Relaxed structures from a DFT study of these cases:
- bis(tert-butylimido)bis(dimethylamido)molybdenum adsorbed on a full inhibitor layer of trimethoxy(propyl)silane (bound by Si(nPr)(OMe)3 → SiC5H13O2* + CH2O* + ½ H2; 2.0 per nm²) on bare W(110)
- the reaction [CH2O]* + Mo(NtBu)2(NMe2)2 → NMe2* + [CH2O]Mo(NtBu)2(NMe2)* (Mo(NtBu)2(NMe2)2 = bis(tert-butylimido)bis(dimethylamido)molybdenum) at a full inhibitor layer of trimethoxy(propyl)silane (bound by Si(nPr)(OMe)3 → SiC5H13O2* + CH2O* + ½ H2; 2.0 per nm²) on bare W(110)
- the reaction Mo(NtBu)2(NMe2)2 → Mo(NtBu)2(NMe2)* + NMe2* (Mo(NtBu)2(NMe2)2 = bis(tert-butylimido)bis(dimethylamido)molybdenum) at a full inhibitor layer of trimethoxy(propyl)silane (bound by Si(nPr)(OMe)3 → SiC5H13O2* + CH2O* + ½ H2; 2.0 per nm²) on bare W(110)
- the reaction Mo(NtBu)2(NMe2)2 → Mo(NtBu)(NMe2)2* + NtBu* (Mo(NtBu)2(NMe2)2 = bis(tert-butylimido)bis(dimethylamido)molybdenum) at a full inhibitor layer of trimethoxy(propyl)silane (bound by Si(nPr)(OMe)3 → SiC5H13O2* + CH2O* + ½ H2; 2.0 per nm²) on bare W(110)
- bis(tert-butylimido)bis(dimethylamido)molybdenum adsorbed on a full inhibitor layer of trimethoxy(propyl)silane (bound by Si(nPr)(OMe)3 → SiC5H13O2* + CH2O* + ½ H2; 2.0 per nm²), less one molecule per cell, on bare W(110)
- the reaction Mo(NtBu)2(NMe2)2 → Mo(NtBu)2(NMe2)* + NMe2* (Mo(NtBu)2(NMe2)2 = bis(tert-butylimido)bis(dimethylamido)molybdenum) at a full inhibitor layer of trimethoxy(propyl)silane (bound by Si(nPr)(OMe)3 → SiC5H13O2* + CH2O* + ½ H2; 2.0 per nm²), less one molecule per cell, on bare W(110)
- the reaction [CH2O]* + Mo(NtBu)2(NMe2)2 → NMe2* + [CH2O]Mo(NtBu)2(NMe2)* (Mo(NtBu)2(NMe2)2 = bis(tert-butylimido)bis(dimethylamido)molybdenum) at a full inhibitor layer of trimethoxy(propyl)silane (bound by Si(nPr)(OMe)3 → SiC5H13O2* + CH2O* + ½ H2; 2.0 per nm²), less one molecule per cell, on bare W(110)
- the reaction Mo(NtBu)2(NMe2)2 → Mo(NtBu)(NMe2)2* + NtBu* (Mo(NtBu)2(NMe2)2 = bis(tert-butylimido)bis(dimethylamido)molybdenum) at a full inhibitor layer of trimethoxy(propyl)silane (bound by Si(nPr)(OMe)3 → SiC5H13O2* + CH2O* + ½ H2; 2.0 per nm²), less one molecule per cell, on bare W(110)

They can include metastable forms and reference structures, such as a clean host or a free molecule. Learned potentials proposed many of the starting structures, and made any amorphous part.

A slab (C30H75MoN4O9Si3W84), relaxed in r2SCAN+rVV10 with the first 42 atoms held:
206
Lattice="12.9382 0 0 -5.9863 11.47 0 0 0 30" pbc="T T F"
W 3.862 0.273 6
W 11.586 0.819 6
W 6.373 1.365 6
W 1.159 1.912 6
W 8.883 2.458 6
W 3.669 3.004 6
W -1.545 3.55 6
W 6.179 4.096 6
W 0.965 4.643 6
W 8.69 5.189 6
W 3.476 5.735 6
W -1.738 6.281 6
W 5.986 6.827 6
W 0.772 7.374 6
W 8.497 7.92 6
W 3.283 8.466 6
W -1.931 9.012 6
W 5.793 9.558 6
W 0.579 10.104 6
W -4.635 10.651 6
W 3.09 11.197 6
W 0 0 8.235
W 7.724 0.546 8.235
W 2.51 1.092 8.235
W 10.235 1.639 8.235
W 5.021 2.185 8.235
W -0.193 2.731 8.235
W 7.531 3.277 8.235
W 2.317 3.823 8.235
W 10.042 4.37 8.235
W 4.828 4.916 8.235
W -0.386 5.462 8.235
W 7.338 6.008 8.235
W 2.124 6.554 8.235
W -3.09 7.101 8.235
W 4.635 7.647 8.235
W -0.579 8.193 8.235
W 7.145 8.739 8.235
W 1.931 9.285 8.235
W -3.283 9.832 8.235
W 4.441 10.378 8.235
W -0.772 10.924 8.235
W -1.751 6.285 10.438
W 0.796 7.368 10.449
W -4.617 10.648 10.416
W 3.866 0.272 10.487
W 11.59 0.813 10.457
W 6.366 1.359 10.477
W 1.158 1.934 10.491
W 8.86 2.47 10.462
W 3.66 2.985 10.481
W -1.549 3.543 10.496
W 6.167 4.104 10.478
W 0.957 4.636 10.475
W 8.693 5.192 10.49
W 3.481 5.718 10.476
W 5.98 6.834 10.464
W 8.499 7.909 10.473
W 3.294 8.492 10.494
W -1.923 9.006 10.471
W 5.783 9.562 10.456
W 0.581 10.105 10.487
W 3.076 11.207 10.501
W 7.703 0.507 12.632
W -0.255 2.664 12.65
W 7.465 3.282 12.632
W 4.809 4.916 12.597
W 2.179 6.602 12.551
W -0.524 8.116 12.585
W 7.196 8.745 12.594
W -3.291 9.828 12.633
W 6.984 11.389 12.561
W 2.459 1.091 12.696
W 10.137 1.648 12.71
W 4.998 2.15 12.692
W 10.104 4.433 12.651
W -0.331 5.392 12.683
W 7.357 6.026 12.706
W -3.033 7.174 12.706
W 4.632 7.619 12.693
W -0.785 10.917 12.668
W 1.942 9.305 12.76
W 4.471 10.398 12.786
W 2.309 3.807 12.857
O 11.633 1.738 14.252
C -1.928 8.539 14.338
O -2.021 9.984 14.289
C 11.701 0.312 14.372
N 0.799 4.846 14.43
O 8.561 6.584 14.379
C 7.443 7.421 14.456
H 12.814 0.078 14.563
H 2.076 6.609 14.639
H -0.814 8.306 14.569
H 7.73 8.515 14.608
Si 9.155 2.726 14.796
O 2.562 1.042 14.92
O 4.872 2.262 14.903
O 7.516 3.207 14.853
O 9.945 4.236 14.918
O 4.503 7.662 14.911
Si 3.881 9.262 14.923
Si 3.188 2.675 14.963
O 2.172 9.001 15.027
H -0.881 3.74 15.121
C 1.445 5.897 15.213
H -2.424 8.16 15.238
H 11.259 0.029 15.322
H 5.991 4.466 15.315
H 6.774 7.125 15.261
C 0.132 3.963 15.428
H 4.175 5.718 15.449
H 6.447 1.09 15.459
H 0.654 3.014 15.545
H -4.292 10.752 15.486
H 4.849 0.347 15.721
C 6.979 4.224 15.702
H 7.609 5.11 15.675
H 0.703 6.522 15.738
H 0.326 9.566 15.713
C 5.423 1.275 15.782
H -1.946 5.784 15.769
C 1.978 0.235 15.935
C 4.374 6.679 15.928
H 2.107 5.456 15.96
C 1.366 9.619 16.032
C 10.257 5.034 16.067
H 6.485 9.853 16.106
H 9.192 0.794 16.203
H 1.634 10.676 16.152
H 1.094 0.725 16.358
C 9.446 1.834 16.434
H 0.091 4.462 16.403
H 9.364 5.54 16.428
H 5.297 6.612 16.512
H 10.526 1.833 16.631
H 3.548 6.931 16.598
H 2.697 0.047 16.736
H 6.903 3.847 16.722
C 4.39 9.729 16.692
H 5.416 1.658 16.807
C 2.999 2.964 16.854
H -2.257 4.41 16.855
H 4.084 10.746 16.942
H 1.494 9.088 16.981
C 5.891 9.567 16.981
H 1.951 3.113 17.114
H 4.809 4.141 17.096
H -1.737 9.973 17.084
H -3.493 8.145 17.225
H 6.122 8.512 17.153
H 3.245 1.974 17.259
H 3.816 9.088 17.373
H 7.604 2.195 17.493
C 3.859 3.982 17.61
H 3.355 4.954 17.637
C 8.678 2.246 17.693
H 8.893 3.287 17.952
H 6.165 11.451 18.016
C -1.418 9.625 18.077
C -3.025 7.858 18.181
N -1.614 8.192 18.198
H -0.369 9.885 18.216
C 6.343 10.385 18.186
H -1.107 2.902 18.266
H -3.164 6.788 18.33
H 7.409 10.251 18.39
H 8.675 0.315 18.658
Mo -0.159 6.946 18.678
H 0.587 3.006 18.773
H -2.01 10.168 18.83
C 8.981 1.339 18.878
H 4.677 2.579 19.047
C 4.144 3.534 19.04
H 3.925 7.393 18.977
H -3.562 8.391 18.979
H 10.049 1.322 19.106
C -0.442 2.941 19.133
H 5.787 10.1 19.082
N -0.668 5.345 19.203
H 2.947 9.718 19.224
N 1.286 7.636 19.414
H 3.215 3.395 19.6
H 4.755 4.262 19.577
H -0.554 2.014 19.702
H 10.027 4.022 19.711
H 8.45 1.66 19.777
C -0.768 4.155 20.009
C 3.593 7.166 19.994
H 3.378 6.099 20.053
C 2.627 9.469 20.236
C 2.336 7.969 20.342
C 10.736 4.055 20.54
H 1.727 10.044 20.465
H 4.408 7.403 20.684
H 1.232 4.353 20.807
H 3.417 9.768 20.93
H 10.605 3.156 21.146
C 0.215 4.218 21.18
H -2.433 4.929 21.152
H 0.175 3.3 21.772
H -0.028 5.063 21.825
C 1.886 7.633 21.767
H 1.717 6.561 21.866
H 0.954 8.152 21.996
H 2.647 7.939 22.49

A slab (C18H45O9Si3W84), relaxed in r2SCAN+rVV10 with the first 42 atoms held:
159
Lattice="12.9382 0 0 -5.9863 11.47 0 0 0 27.5" pbc="T T F"
W 3.862 0.273 6
W 11.586 0.819 6
W 6.373 1.365 6
W 1.159 1.912 6
W 8.883 2.458 6
W 3.669 3.004 6
W -1.545 3.55 6
W 6.179 4.096 6
W 0.965 4.643 6
W 8.69 5.189 6
W 3.476 5.735 6
W -1.738 6.281 6
W 5.986 6.827 6
W 0.772 7.374 6
W 8.497 7.92 6
W 3.283 8.466 6
W -1.931 9.012 6
W 5.793 9.558 6
W 0.579 10.104 6
W -4.635 10.651 6
W 3.09 11.197 6
W 0 0 8.235
W 7.724 0.546 8.235
W 2.51 1.092 8.235
W 10.235 1.639 8.235
W 5.021 2.185 8.235
W -0.193 2.731 8.235
W 7.531 3.277 8.235
W 2.317 3.823 8.235
W 10.042 4.37 8.235
W 4.828 4.916 8.235
W -0.386 5.462 8.235
W 7.338 6.008 8.235
W 2.124 6.554 8.235
W -3.09 7.101 8.235
W 4.635 7.647 8.235
W -0.579 8.193 8.235
W 7.145 8.739 8.235
W 1.931 9.285 8.235
W -3.283 9.832 8.235
W 4.441 10.378 8.235
W -0.772 10.924 8.235
W 0.952 4.639 10.44
W 0.805 7.38 10.446
W -4.622 10.644 10.412
W 3.873 0.273 10.485
W 11.588 0.815 10.457
W 6.373 1.362 10.486
W 1.151 1.924 10.474
W 8.868 2.467 10.477
W 3.667 2.985 10.476
W -1.554 3.528 10.49
W 6.172 4.101 10.485
W 8.691 5.19 10.489
W 3.481 5.73 10.471
W -1.738 6.279 10.465
W 5.977 6.833 10.466
W 8.497 7.904 10.48
W 3.294 8.494 10.498
W -1.926 9.002 10.47
W 5.785 9.559 10.462
W 0.581 10.108 10.493
W 3.079 11.208 10.5
W 7.711 0.514 12.639
W 10.091 4.431 12.644
W 4.808 4.92 12.601
W -0.354 5.422 12.601
W 2.123 6.518 12.579
W -0.53 8.117 12.603
W 7.181 8.749 12.609
W -3.301 9.826 12.618
W 6.965 11.407 12.56
W 2.461 1.069 12.671
W 10.197 1.637 12.733
W 4.987 2.168 12.714
W -0.204 2.756 12.683
W 7.482 3.28 12.661
W 2.315 3.805 12.702
W 7.35 6.026 12.711
W -3.047 7.17 12.732
W 4.596 7.627 12.687
W 1.94 9.291 12.747
W -0.785 10.921 12.673
W 4.457 10.416 12.786
O 11.681 1.899 14.321
O -2.024 9.982 14.271
C 11.726 0.47 14.38
O 8.537 6.564 14.406
C -1.939 8.537 14.353
H -0.101 0.197 14.534
C 7.411 7.391 14.478
H -0.833 8.302 14.602
H 7.683 8.483 14.643
Si 9.195 2.705 14.817
O 2.538 1.003 14.86
Si 2.935 2.717 14.863
O 7.571 3.243 14.893
O 9.987 4.227 14.882
O 4.448 7.665 14.904
Si 3.855 9.282 14.909
O 4.664 2.435 14.966
O 2.139 9.025 15.029
H -2.461 8.18 15.247
H 11.272 0.133 15.308
H 6.271 4.768 15.268
H 6.721 7.08 15.263
H -0.964 4.314 15.469
H 4.329 5.701 15.473
H -4.126 10.641 15.457
H 4.83 0.483 15.678
H 2.831 6.621 15.66
H 0.301 9.636 15.701
H 6.285 1.5 15.79
C 7.065 4.236 15.796
C -1.948 4.679 15.787
H -1.95 5.77 15.767
C 3.916 6.668 15.765
H 1.556 10.876 15.79
C 2.045 0.155 15.887
C 5.201 1.487 15.898
C 1.353 9.807 15.928
H 7.854 4.939 16.067
H 6.452 9.872 16.072
H 1.506 5.069 16.211
H 1.115 0.548 16.307
H 9.184 0.855 16.353
C 9.516 1.888 16.49
H 1.236 2.596 16.499
H 10.604 1.832 16.614
C 2.217 3.087 16.587
H 2.787 0.066 16.686
H 6.656 3.744 16.678
C 4.372 9.742 16.683
H -2.17 4.324 16.796
H 4.186 6.902 16.8
H 4.923 1.776 16.917
C 5.871 9.536 16.938
H 4.103 10.773 16.923
C 1.955 4.514 17.042
H 6.081 8.466 17.024
H 1.569 9.515 16.959
H 2.897 5.012 17.285
H 2.754 2.528 17.366
H 3.793 9.124 17.382
H 7.794 2.302 17.724
C 8.88 2.426 17.776
H 9.053 3.501 17.885
H 0.074 4.102 18.035
H 6.211 11.339 18.091
C 6.364 10.26 18.186
C 1.034 4.577 18.256
H 7.429 10.085 18.361
H 0.837 5.607 18.562
H 9.217 0.625 18.937
C 9.404 1.7 19.01
H 10.484 1.836 19.112
H 1.469 4.051 19.11
H 5.818 9.931 19.073
H 8.931 2.063 19.925

A slab (C30H75MoN4O9Si3W84, net moment 0.9 μB), relaxed in r2SCAN+rVV10 with the first 42 atoms held:
206
Lattice="12.9382 0 0 -5.9863 11.47 0 0 0 30" pbc="T T F"
W 3.862 0.273 6
W 11.586 0.819 6
W 6.373 1.365 6
W 1.159 1.912 6
W 8.883 2.458 6
W 3.669 3.004 6
W -1.545 3.55 6
W 6.179 4.096 6
W 0.965 4.643 6
W 8.69 5.189 6
W 3.476 5.735 6
W -1.738 6.281 6
W 5.986 6.827 6
W 0.772 7.374 6
W 8.497 7.92 6
W 3.283 8.466 6
W -1.931 9.012 6
W 5.793 9.558 6
W 0.579 10.104 6
W -4.635 10.651 6
W 3.09 11.197 6
W 0 0 8.235
W 7.724 0.546 8.235
W 2.51 1.092 8.235
W 10.235 1.639 8.235
W 5.021 2.185 8.235
W -0.193 2.731 8.235
W 7.531 3.277 8.235
W 2.317 3.823 8.235
W 10.042 4.37 8.235
W 4.828 4.916 8.235
W -0.386 5.462 8.235
W 7.338 6.008 8.235
W 2.124 6.554 8.235
W -3.09 7.101 8.235
W 4.635 7.647 8.235
W -0.579 8.193 8.235
W 7.145 8.739 8.235
W 1.931 9.285 8.235
W -3.283 9.832 8.235
W 4.441 10.378 8.235
W -0.772 10.924 8.235
W -1.748 6.284 10.438
W 0.797 7.367 10.449
W -4.618 10.648 10.415
W 3.865 0.273 10.488
W 11.589 0.813 10.457
W 6.365 1.359 10.479
W 1.159 1.935 10.493
W 8.859 2.47 10.462
W 3.66 2.986 10.48
W -1.55 3.542 10.495
W 6.167 4.106 10.478
W 0.957 4.634 10.477
W 8.693 5.192 10.49
W 3.48 5.717 10.477
W 5.98 6.834 10.464
W 8.499 7.909 10.474
W 3.295 8.494 10.495
W -1.922 9.005 10.47
W 5.782 9.562 10.456
W 0.581 10.105 10.487
W 3.076 11.209 10.502
W 2.182 6.606 12.547
W 7.7 0.507 12.633
W -0.254 2.662 12.649
W 7.464 3.283 12.63
W 10.104 4.434 12.646
W 4.809 4.917 12.6
W -0.522 8.116 12.584
W 7.196 8.746 12.594
W -3.29 9.826 12.63
W 6.985 11.39 12.56
W 2.463 1.089 12.692
W 10.134 1.653 12.715
W 4.997 2.156 12.691
W -0.326 5.387 12.685
W 7.358 6.028 12.709
W -3.031 7.172 12.704
W 4.635 7.619 12.69
W -0.788 10.914 12.669
W 1.944 9.308 12.757
W 4.47 10.401 12.791
W 2.311 3.805 12.869
O 11.637 1.743 14.255
C -1.931 8.531 14.339
O -2.031 9.975 14.294
C 11.703 0.316 14.374
N 0.807 4.857 14.443
O 8.563 6.585 14.383
C 7.449 7.427 14.459
H 12.816 0.08 14.56
H -0.817 8.301 14.572
H 7.74 8.519 14.61
H 2.083 6.612 14.656
Si 9.156 2.723 14.793
O 2.582 1.018 14.924
O 4.882 2.249 14.907
O 7.515 3.201 14.855
O 9.941 4.236 14.929
O 4.508 7.669 14.92
Si 3.88 9.267 14.923
Si 3.194 2.657 14.954
O 2.173 8.989 15.045
H -0.886 3.763 15.121
C 1.438 5.916 15.227
H -2.433 8.145 15.232
H 11.264 0.035 15.325
H 5.979 4.445 15.307
H 6.777 7.133 15.262
C 0.128 3.977 15.432
H 6.467 1.088 15.451
H 0.641 3.024 15.549
H 4.171 5.727 15.454
H -4.296 10.74 15.485
H 4.88 0.314 15.671
C 6.969 4.216 15.698
H 7.586 5.111 15.659
H 0.684 6.556 15.713
H 0.328 9.577 15.708
C 5.437 1.251 15.766
H -1.981 5.796 15.784
C 1.977 0.224 15.932
C 4.381 6.687 15.933
H 2.082 5.484 15.996
C 1.368 9.63 16.031
C 10.233 5.032 16.078
H 6.481 9.859 16.098
H 1.638 10.687 16.135
H 9.205 0.796 16.208
H 1.09 0.722 16.341
C 9.453 1.838 16.437
H 0.085 4.47 16.41
H 9.332 5.524 16.44
H 5.309 6.611 16.51
H 10.534 1.842 16.629
H 3.564 6.943 16.611
H 2.683 0.034 16.744
H 6.898 3.846 16.721
C 4.391 9.737 16.698
H 5.413 1.606 16.802
C 2.999 2.941 16.85
H -2.273 4.413 16.867
H 4.085 10.755 16.947
H 1.49 9.119 16.993
C 5.894 9.58 16.979
H 1.95 3.083 17.113
H 4.809 4.112 17.095
H -1.741 9.95 17.068
H 3.251 1.95 17.248
H -3.484 8.137 17.208
H 6.127 8.525 17.156
H 3.822 9.095 17.383
H 7.614 2.195 17.501
C 3.858 3.957 17.606
H 3.357 4.93 17.629
C 8.688 2.245 17.698
H 12.161 0.002 17.995
H 8.902 3.286 17.96
C -1.436 9.63 18.074
C -3.041 7.855 18.175
N -1.631 8.198 18.221
H -0.389 9.896 18.219
C 6.354 10.408 18.174
H -1.115 2.926 18.299
H -3.178 6.785 18.323
H 7.422 10.277 18.372
H 8.682 0.312 18.656
Mo -0.175 6.97 18.725
H 0.579 3.034 18.802
H -2.04 10.188 18.805
C 8.993 1.334 18.88
C 4.137 3.514 19.039
H 3.865 7.395 19.026
H -3.597 8.391 18.958
H 10.062 1.311 19.103
H 4.662 2.554 19.051
H 5.804 10.131 19.078
C -0.449 2.966 19.163
N -0.673 5.366 19.246
H 2.93 9.723 19.286
N 1.242 7.669 19.496
H 3.206 3.383 19.598
H 4.755 4.238 19.577
H -0.558 2.038 19.73
H 10.017 4.039 19.735
H 8.467 1.653 19.784
C -0.78 4.174 20.047
C 3.543 7.164 20.044
H 3.31 6.099 20.097
C 2.616 9.483 20.301
C 2.306 7.988 20.414
H 1.728 10.073 20.537
C 10.721 4.075 20.568
H 4.368 7.38 20.727
H 1.216 4.366 20.858
H 3.419 9.771 20.985
H 10.589 3.175 21.172
C 0.196 4.233 21.223
H -2.453 4.948 21.18
H 0.148 3.313 21.811
C 1.867 7.656 21.843
H -0.05 5.076 21.871
H 1.692 6.586 21.947
H 0.944 8.183 22.087
H 2.64 7.956 22.555

A slab (C18H45O9Si3W84), relaxed in r2SCAN+rVV10 with the first 42 atoms held:
159
Lattice="12.9382 0 0 -5.9863 11.47 0 0 0 27.5" pbc="T T F"
W 3.862 0.273 6
W 11.586 0.819 6
W 6.373 1.365 6
W 1.159 1.912 6
W 8.883 2.458 6
W 3.669 3.004 6
W -1.545 3.55 6
W 6.179 4.096 6
W 0.965 4.643 6
W 8.69 5.189 6
W 3.476 5.735 6
W -1.738 6.281 6
W 5.986 6.827 6
W 0.772 7.374 6
W 8.497 7.92 6
W 3.283 8.466 6
W -1.931 9.012 6
W 5.793 9.558 6
W 0.579 10.104 6
W -4.635 10.651 6
W 3.09 11.197 6
W 0 0 8.235
W 7.724 0.546 8.235
W 2.51 1.092 8.235
W 10.235 1.639 8.235
W 5.021 2.185 8.235
W -0.193 2.731 8.235
W 7.531 3.277 8.235
W 2.317 3.823 8.235
W 10.042 4.37 8.235
W 4.828 4.916 8.235
W -0.386 5.462 8.235
W 7.338 6.008 8.235
W 2.124 6.554 8.235
W -3.09 7.101 8.235
W 4.635 7.647 8.235
W -0.579 8.193 8.235
W 7.145 8.739 8.235
W 1.931 9.285 8.235
W -3.283 9.832 8.235
W 4.441 10.378 8.235
W -0.772 10.924 8.235
W 11.603 0.809 10.448
W -4.618 10.633 10.413
W 3.875 0.279 10.47
W 6.384 1.378 10.465
W 1.164 1.921 10.475
W 8.878 2.468 10.475
W 3.674 3.022 10.476
W -1.548 3.523 10.49
W 6.17 4.084 10.473
W 0.966 4.649 10.474
W 8.696 5.19 10.479
W 3.467 5.741 10.489
W -1.734 6.279 10.464
W 5.99 6.814 10.45
W 0.785 7.381 10.468
W 8.503 7.921 10.481
W 3.272 8.467 10.482
W -1.944 8.993 10.497
W 5.787 9.561 10.47
W 0.57 10.102 10.481
W 3.093 11.202 10.491
W 7.728 0.523 12.631
W 2.493 1.092 12.552
W 7.509 3.298 12.647
W -0.404 5.459 12.597
W 7.26 6.025 12.603
W 7.184 8.746 12.639
W -0.74 10.992 12.621
W -5.918 11.398 12.582
W 10.209 1.606 12.727
W 4.998 2.165 12.719
W -0.218 2.743 12.662
W 2.275 3.805 12.734
W 10.064 4.411 12.669
W 4.783 4.945 12.708
W 2.087 6.536 12.71
W 4.614 7.68 12.69
W -0.598 8.144 12.716
W 1.943 9.319 12.686
W -3.259 9.865 12.67
W 4.508 10.392 12.691
W -3.122 7.057 12.809
O -1.742 9.903 14.126
O 11.654 1.804 14.348
C 8.039 7.308 14.35
C 11.745 0.371 14.35
H 12.84 0.117 14.614
O -3.541 7.236 14.721
H 7.59 8.271 14.727
H 7.454 6.492 14.826
C -1.022 8.796 14.764
O 4.783 2.37 14.935
Si 9.273 2.557 14.862
O 7.66 3.143 14.888
O 2.389 3.609 14.93
Si 4.092 3.95 14.933
O 10.031 4.11 14.891
Si 3.402 7.972 14.85
O 2.127 9.198 14.872
O 2.286 6.649 14.968
H 5.2 11.406 15.18
H 1.29 11.012 15.27
H -0.922 4.277 15.434
H 6.48 4.712 15.416
H -1.723 8.242 15.388
H -0.224 9.238 15.359
H 4.71 0.404 15.527
H 2.144 1.612 15.469
H 0.326 7.036 15.508
H 0.702 2.638 15.571
C 1.779 2.612 15.742
H -1.958 5.701 15.741
C 2.049 10.346 15.701
H 3.002 10.882 15.72
C -1.909 4.612 15.773
C 4.993 1.375 15.936
C 7.282 4.124 15.855
C 1.218 6.551 15.907
H 5.952 9.142 15.992
H 8.122 4.785 16.084
H 1.014 5.49 16.064
H 6.052 1.364 16.209
H 6.115 7.451 16.377
H 4.99 5.484 16.635
C 4.112 8.206 16.612
C 9.393 1.982 16.675
C 4.229 4.699 16.688
C 5.625 8.375 16.705
H 1.756 10.061 16.717
H 8.521 1.335 16.846
H 4.387 1.591 16.816
H 1.999 2.818 16.794
H 6.942 3.622 16.762
H -2.097 4.258 16.79
H 3.281 5.241 16.771
H 1.51 7.016 16.854
H 10.732 0.313 16.999
H 11.536 1.861 16.979
H 3.641 9.082 17.072
H 9.156 2.902 17.23
H 3.804 7.354 17.227
C 10.629 1.354 17.32
H 5.339 3.303 17.944
C 4.437 3.917 17.991
C 6.101 8.742 18.105
H 7.188 8.843 18.149
H 3.61 3.22 18.158
H 5.662 9.692 18.425
C 10.56 1.381 18.843
H 5.8 7.985 18.835
H 5.394 5.534 19.067
H 9.674 0.851 19.203
H 10.502 2.408 19.213
C 4.544 4.857 19.188
H 11.437 0.911 19.293
H 3.646 5.474 19.281
H 4.677 4.311 20.124

A slab (C30H75MoN4O9Si3W84), relaxed in r2SCAN+rVV10 with the first 42 atoms held:
206
Lattice="12.9382 0 0 -5.9863 11.47 0 0 0 30" pbc="T T F"
W 3.862 0.273 6
W 11.586 0.819 6
W 6.373 1.365 6
W 1.159 1.912 6
W 8.883 2.458 6
W 3.669 3.004 6
W -1.545 3.55 6
W 6.179 4.096 6
W 0.965 4.643 6
W 8.69 5.189 6
W 3.476 5.735 6
W -1.738 6.281 6
W 5.986 6.827 6
W 0.772 7.374 6
W 8.497 7.92 6
W 3.283 8.466 6
W -1.931 9.012 6
W 5.793 9.558 6
W 0.579 10.104 6
W -4.635 10.651 6
W 3.09 11.197 6
W 0 0 8.235
W 7.724 0.546 8.235
W 2.51 1.092 8.235
W 10.235 1.639 8.235
W 5.021 2.185 8.235
W -0.193 2.731 8.235
W 7.531 3.277 8.235
W 2.317 3.823 8.235
W 10.042 4.37 8.235
W 4.828 4.916 8.235
W -0.386 5.462 8.235
W 7.338 6.008 8.235
W 2.124 6.554 8.235
W -3.09 7.101 8.235
W 4.635 7.647 8.235
W -0.579 8.193 8.235
W 7.145 8.739 8.235
W 1.931 9.285 8.235
W -3.283 9.832 8.235
W 4.441 10.378 8.235
W -0.772 10.924 8.235
W 11.591 0.815 10.431
W 0.792 7.371 10.444
W -1.928 9.013 10.449
W -4.615 10.635 10.432
W 3.861 0.275 10.505
W 6.377 1.388 10.468
W 1.164 1.924 10.48
W 8.877 2.476 10.473
W 3.663 3.002 10.503
W -1.554 3.528 10.479
W 6.175 4.102 10.495
W 0.96 4.636 10.47
W 8.682 5.183 10.47
W 3.476 5.733 10.48
W -1.737 6.284 10.473
W 6.002 6.815 10.469
W 8.502 7.923 10.489
W 3.272 8.463 10.467
W 5.781 9.551 10.461
W 0.57 10.104 10.474
W 3.084 11.2 10.482
W 6.942 11.428 12.496
W 7.737 0.525 12.637
W -0.392 5.427 12.59
W -3.116 7.072 12.607
W -0.691 10.976 12.599
W 2.477 1.035 12.706
W 10.193 1.615 12.698
W 5.01 2.159 12.733
W -0.241 2.756 12.659
W 7.512 3.328 12.655
W 2.273 3.759 12.716
W 10.064 4.422 12.672
W 4.796 4.956 12.711
W 7.295 6.09 12.74
W 2.1 6.522 12.655
W 4.603 7.692 12.668
W -0.553 8.133 12.67
W 7.177 8.719 12.687
W 1.946 9.301 12.68
W 4.469 10.396 12.681
W -3.311 9.856 12.75
O -1.534 9.601 13.925
C 11.596 0.436 14.293
H 12.704 0.288 14.438
O 11.511 1.874 14.365
N -3.565 11.177 14.545
C 7.516 7.399 14.698
C -1.017 8.513 14.735
Si 9.26 2.574 14.845
O 10.08 4.09 14.844
Si 3.404 7.868 14.822
H 7.035 8.427 14.757
H 4.426 0.233 14.912
O 7.701 3.277 14.903
O 2.404 3.646 14.882
O 2.304 6.511 14.865
O 2.126 9.081 14.869
O 4.835 2.399 14.979
Si 4.105 3.972 14.952
H 7.471 10.302 14.958
H 5.174 11.429 15.18
H 0.504 3.061 15.326
H 6.77 6.828 15.266
H -1.842 8.053 15.277
H 0.717 5.375 15.419
H -0.267 8.922 15.409
H 6.444 1.273 15.514
H 8.221 5.203 15.464
H -1.759 5.689 15.453
O 8.757 7.473 15.476
C -4.627 10.763 15.47
C -2.447 11.4 15.455
H 6.504 4.779 15.59
H 0.927 10.552 15.616
H 2.65 10.953 15.577
C 7.519 4.42 15.74
C 1.208 6.298 15.732
H 0.49 7.111 15.657
C 1.502 3.001 15.766
C -2.056 4.708 15.83
C 1.932 10.149 15.776
H 1.764 1.948 15.874
C 5.672 1.864 16.001
H -1.167 4.103 16.032
H -2.215 10.5 16.036
H 0.993 0.128 16.089
H 3.282 0.726 16.162
H -4.23 10.012 16.153
H 10.224 0.989 16.484
C 9.616 1.892 16.597
H 6.128 2.663 16.573
C 3.966 7.9 16.634
H 5.098 1.235 16.684
H 1.508 3.498 16.738
H 7.68 4.147 16.787
C 4.139 4.481 16.797
H 10.309 4.836 16.754
H 3.349 5.235 16.837
H 1.566 6.199 16.762
H 4.625 7.041 16.778
H 2.03 9.798 16.808
H 4.278 10.062 16.816
H 5.049 5.026 17.044
H 5.711 9.097 17.032
H 10.3 2.609 17.072
H 7.825 0.814 17.183
H 3.059 7.672 17.215
C 4.639 9.126 17.252
Mo -3.873 7.624 17.425
H 0.298 8.141 17.364
H 3.359 2.544 17.481
C 8.494 1.577 17.589
H -0.257 5.557 17.654
H 7.867 2.455 17.761
C 3.857 3.428 17.89
N -2.184 7.411 17.858
H -2.178 10.066 18.201
H -3.433 11.312 18.2
H 4.798 3.054 18.3
N 8.005 6.582 18.368
C 0.043 8.206 18.417
N -4.142 9.336 18.361
H 7.1 10.589 18.44
H 6.368 4.42 18.597
H -0.257 9.233 18.634
C -3.137 10.343 18.628
H 2.027 4.292 18.67
C -0.576 5.781 18.67
H 9.652 0.204 18.791
H 8.86 4.124 18.845
C -1.081 7.223 18.778
C 4.388 9.148 18.757
C 9.044 1.099 18.926
H -1.362 5.076 18.942
H 6.832 8.901 18.9
C 3.011 3.983 19.031
H 0.936 7.982 19.007
H 3.316 9.243 18.955
C 7.538 9.72 18.955
H 5.584 5.901 19.157
H 4.717 8.21 19.214
H 0.271 5.633 19.344
H 4.892 9.97 19.27
H 9.68 1.862 19.382
C 6.342 5.154 19.401
H 3.482 4.863 19.476
H 8.244 0.86 19.633
C 7.708 5.814 19.557
H -3.023 10.491 19.713
H 2.858 3.243 19.822
C 8.767 4.725 19.751
H 9.738 5.162 19.97
H 7.677 9.999 20.011
C -1.511 7.506 20.223
H 6.052 4.646 20.323
H -1.949 8.501 20.304
H 8.487 4.065 20.576
H -2.243 6.778 20.568
H 6.831 7.438 20.702
C 7.676 6.752 20.772
H 8.591 7.341 20.831
H -0.641 7.455 20.883
H 7.568 6.17 21.69
